Relaxed surfaces of Ba2ZnAs2 (Ibam)

Miller indices refer to the conventional cell with roughly a = 6.8 Å, b = 13.3 Å, c = 6.5 Å. A slab's termination, or an adsorbate's site, needn't be the most stable one. Unless it was free, the lattice is the bulk crystal's, which may come from another functional.

A (010) slab (8 As, 8 Ba and 4 Zn atoms), relaxed in PBEsol:
20
Lattice="6.4961 0 0 0 6.8202 0 0 0 26.1625" pbc="T T F"
Ba 3.248 1.435 7.938
Ba 0 5.386 7.938
As 0 1.996 8.341
As 3.248 4.825 8.341
Zn 1.624 3.41 9.776
Zn 4.872 3.41 9.776
As 3.248 2.02 11.18
As 0 4.801 11.18
Ba 0 1.329 11.596
Ba 3.248 5.491 11.596
Ba 3.248 2.081 14.566
Ba 0 4.739 14.566
As 0 1.39 14.982
As 3.248 5.43 14.982
Zn 1.624 0 16.386
Zn 4.872 0 16.386
As 3.248 1.415 17.822
As 0 5.406 17.822
Ba 0 1.976 18.224
Ba 3.248 4.845 18.224

A (110) slab (12 As, 12 Ba and 6 Zn atoms), relaxed in PBEsol:
30
Lattice="6.4961 0 0 3.248 7.4907 0 0 0 33.2962" pbc="T T F"
Ba 6.496 0.607 8.117
As 3.248 0.591 8.746
Ba 6.496 4.96 9.645
As 3.248 5.632 10.052
Zn 4.909 7.486 10.663
Zn 8.083 7.486 10.663
As 6.496 1.93 11.111
Ba 3.248 2.634 11.424
As 6.496 6.809 12.521
Ba 3.248 6.759 13.299
Ba 6.496 3.773 13.973
As 3.248 3.735 14.748
Ba 3.248 0.53 15.646
As 6.496 1.194 16.084
Zn 1.63 3.105 16.648
Zn 4.866 3.105 16.648
As 6.496 5.015 17.212
Ba 3.248 5.68 17.65
As 3.248 2.475 18.548
Ba 6.496 2.437 19.323
Ba 6.496 6.941 19.998
As 3.248 6.891 20.776
Ba 3.248 3.576 21.872
As 6.496 4.28 22.185
Zn 4.835 6.215 22.634
Zn 8.157 6.215 22.634
As 3.248 0.578 23.245
Ba 6.496 1.249 23.651
As 3.248 5.619 24.55
Ba 6.496 5.603 25.179

A (101) slab (12 As, 12 Ba and 6 Zn atoms), relaxed in PBEsol:
30
Lattice="8.1646 0 0 -2.7317 7.694 0 0 0 28.0505" pbc="T T F"
Zn 2.324 5.855 7.763
As 0.858 4.112 7.973
Ba -1.89 5.933 8.05
As 6.215 0.07 8.37
Ba 3.333 2.084 8.461
Ba -0.723 2.36 10.178
As 4.724 4.262 10.304
Zn 4.616 6.836 10.496
As 1.672 0.06 10.6
Ba 1.682 5.705 10.893
Ba 3.654 1.998 12.608
As 6.386 0.028 12.653
Zn 0.607 0.949 12.787
Ba 6.06 5.428 13.059
As 0.671 3.477 13.157
As 1.914 0.183 14.893
Ba 1.958 5.926 14.991
Zn 1.977 2.711 15.264
Ba 7.095 1.662 15.443
As 4.362 3.632 15.397
Ba -1.83 5.649 17.157
As 0.912 3.6 17.451
Zn 3.401 4.518 17.554
As 3.293 7.092 17.746
Ba 3.307 1.3 17.873
Ba 7.416 1.576 19.589
As 4.534 3.589 19.68
Ba 1.742 5.421 20
As -1.005 7.242 20.077
Zn 5.694 5.499 20.287

A (011) slab (12 As, 12 Ba and 6 Zn atoms), relaxed in PBEsol:
30
Lattice="6.8202 0 0 -3.4101 7.4183 0 0 0 32.0619" pbc="T T F"
As 5.142 1.313 7.945
Ba 1.689 1.489 8.148
Zn 2.015 6.477 8.291
Ba -1.505 4.33 9.342
As 1.966 4.476 9.526
As -1.966 7.239 10.843
Ba 4.743 0.326 11.123
Zn 3.376 5.336 11.611
Ba 1.333 2.88 12.319
As 4.777 3.322 12.456
As 2.026 5.849 13.73
Ba -1.341 6.24 13.913
Zn 3.413 3.871 14.556
Ba 5.468 1.499 15.245
As 2.037 1.869 15.406
As -2.037 4.435 16.656
Ba 1.353 4.804 16.817
Zn 3.408 2.433 17.506
Ba 1.341 0.064 18.149
As 4.794 0.455 18.332
As 2.043 2.982 19.606
Ba -1.333 3.424 19.742
Zn 3.444 0.968 20.451
Ba 2.077 5.978 20.939
As -1.444 6.483 21.219
As 4.854 1.828 22.535
Ba 1.505 1.974 22.72
Zn 1.395 7.245 23.77
Ba -1.689 4.815 23.914
As 1.679 4.991 24.117

A (001) slab (16 As, 16 Ba and 8 Zn atoms), relaxed in PBEsol:
40
Lattice="6.8202 0 0 0 13.3389 0 0 0 28.7921" pbc="T T F"
Zn 0 0 8.3
As 5.477 1.525 9.423
As 1.344 11.813 9.423
Ba 5.388 5.035 9.458
Ba 1.432 8.304 9.458
Ba 2.127 2.027 9.614
Ba 4.694 11.312 9.614
As 1.979 5.175 9.735
As 4.841 8.164 9.735
Zn 0 0 11.081
Zn 3.41 6.669 11.229
As 1.39 1.395 12.695
As 5.431 11.944 12.695
Ba 4.788 1.876 12.766
Ba 1.293 4.818 12.835
As 4.796 5.207 12.842
As 2.024 8.132 12.842
Ba 5.528 8.521 12.835
Ba 2.032 11.463 12.766
Zn 0 0 14.382
Zn 3.41 6.669 14.41
As 5.434 1.463 15.95
As 1.386 11.876 15.95
Ba 2.117 1.852 15.957
Ba 5.442 4.794 16.026
Ba 1.378 8.545 16.026
Ba 4.703 11.487 15.957
As 2.021 5.275 16.097
As 4.8 8.064 16.097
Zn 0 0 17.563
Zn 3.41 6.669 17.711
As 1.431 1.494 19.057
As 5.389 11.845 19.057
Ba 1.283 4.642 19.178
Ba 5.537 8.697 19.178
Ba 4.842 1.635 19.334
Ba 1.978 11.704 19.334
As 4.754 5.144 19.37
As 2.067 8.195 19.37
Zn 3.41 6.669 20.492

A (013) slab (20 As, 20 Ba and 10 Zn atoms), relaxed in PBEsol:
50
Lattice="6.8202 0 0 -3.4101 20.2702 0 0 0 26.0261" pbc="T T F"
As 5.12 1.61 7.836
Ba 1.655 1.932 8.03
Ba 5.148 4.87 8.412
As 1.825 5.044 8.745
Zn -0.026 13.336 8.715
Zn 2.123 19.822 8.768
Ba 1.317 8.119 8.956
As 4.69 8.01 9.235
As 1.329 11.637 9.52
Ba 4.687 11.067 9.594
As -1.292 14.733 10.048
Ba 2.226 15.055 10.254
Ba -1.273 18.163 10.407
Zn 3.289 6.273 10.494
As 2.138 18.231 10.508
As 1.495 0.922 11.03
Ba 4.773 1.485 11.157
Zn -0.016 12.906 11.415
Ba 1.216 4.177 11.765
As 4.718 4.667 11.849
Ba 5.462 7.788 12.344
Zn 3.475 19.586 12.316
As 1.958 7.477 12.386
Ba 1.965 10.693 12.663
As -1.441 11.294 12.804
As 1.441 13.998 13.222
Ba -1.965 14.599 13.363
As -1.958 17.815 13.64
Zn 3.346 5.706 13.71
Ba 1.358 17.504 13.682
As 5.512 0.355 14.177
Ba 2.194 0.845 14.261
Zn 0.016 12.387 14.611
Ba 5.457 3.537 14.869
As 1.915 4.1 14.996
As 4.683 7.061 15.518
Zn 3.531 19.02 15.532
Ba 1.273 7.129 15.619
Ba 4.594 10.237 15.772
As 1.292 10.56 15.979
Ba 2.133 14.225 16.433
As -1.329 13.655 16.506
As 2.131 17.282 16.791
Ba -1.317 17.173 17.07
Zn 4.698 5.47 17.258
Zn 0.026 11.956 17.311
As -1.825 20.248 17.282
Ba 5.082 0.152 17.614
Ba 1.755 3.09 17.996
As 5.11 3.412 18.19

A (130) slab (12 As, 12 Ba and 6 Zn atoms), relaxed in PBEsol:
30
Lattice="6.4961 0 0 3.248 12.2123 0 0 0 28.5941" pbc="T T F"
Ba 6.496 5.359 8.099
As 3.248 5.473 8.712
As 6.496 7.761 10.209
Ba 3.248 8.446 10.157
Zn 1.639 5.808 10.683
Zn 4.857 5.808 10.683
Ba 3.248 3.111 10.933
As 6.496 3.884 10.971
Ba 6.496 10.635 11.768
As 3.248 10.933 12.356
As 3.248 6.16 12.617
Ba 6.496 6.479 13.328
Ba 6.496 1.916 13.642
As 3.248 1.121 13.746
Zn 4.807 11.427 14.297
Zn 8.185 11.427 14.297
As 6.496 9.519 14.848
Ba 3.248 8.725 14.953
Ba 3.248 4.162 15.266
As 6.496 4.481 15.977
As 3.248 11.92 16.238
Ba 3.248 0.006 16.826
As 3.248 6.757 17.623
Ba 6.496 7.53 17.661
Zn 1.609 4.833 17.912
Zn 4.887 4.833 17.912
Ba 6.496 2.195 18.437
As 3.248 2.88 18.385
As 6.496 5.168 19.883
Ba 3.248 5.282 20.495

A (321) slab (20 As, 20 Ba and 10 Zn atoms), relaxed in PBEsol:
50
Lattice="8.1646 0 0 2.4369 17.7176 0 0 0 27.3304" pbc="T T F"
As 3.533 9.531 7.803
Zn 2.426 7.551 8.284
Ba 6.347 8.002 8.401
Ba 4.673 12.412 8.396
As 8.984 6.226 9.303
As 6.909 10.761 9.895
Zn 4.502 9.783 10.121
As 5.894 14.89 10.105
Ba 4.717 0.066 10.431
Ba 8.769 13.397 10.44
Ba 3.199 4.802 10.843
Ba 1.523 9.12 10.913
As 4.61 7.527 11.278
Zn 5.824 12.621 11.271
As 3.413 11.757 11.382
As 9.421 16.279 11.948
As 5.886 2.688 11.981
Ba 7.277 5.775 12.011
Zn 7.088 15.336 12.349
Ba 0.755 1.136 12.494
Ba 3.995 14.66 12.857
Ba 5.829 9.975 13.042
Zn 5.953 0.454 13.282
As 7.061 13.082 13.418
As 5.958 17.326 13.594
As 1.531 4.148 13.736
As 8.592 8.392 13.913
Zn 7.263 3.303 14.048
Ba 1.66 11.5 14.288
Ba 3.493 6.815 14.473
Ba 4.296 2.622 14.837
Zn 8.565 6.139 14.982
As 7.33 1.069 15.349
Ba 8.376 15.7 15.319
As 6.232 5.196 15.383
As 4.075 9.717 15.948
Zn 1.665 8.854 16.059
As 2.879 13.948 16.053
Ba 5.965 12.355 16.418
Ba 4.29 16.673 16.488
Ba 8.5 3.691 16.9
Ba 6.884 8.077 16.89
As 1.594 6.584 17.225
Zn 2.987 11.691 17.21
As 8.744 10.714 17.435
As 6.669 15.249 18.027
Ba 2.816 9.063 18.935
Ba 9.306 13.473 18.93
Zn 5.062 13.923 19.046
As 3.955 11.944 19.527
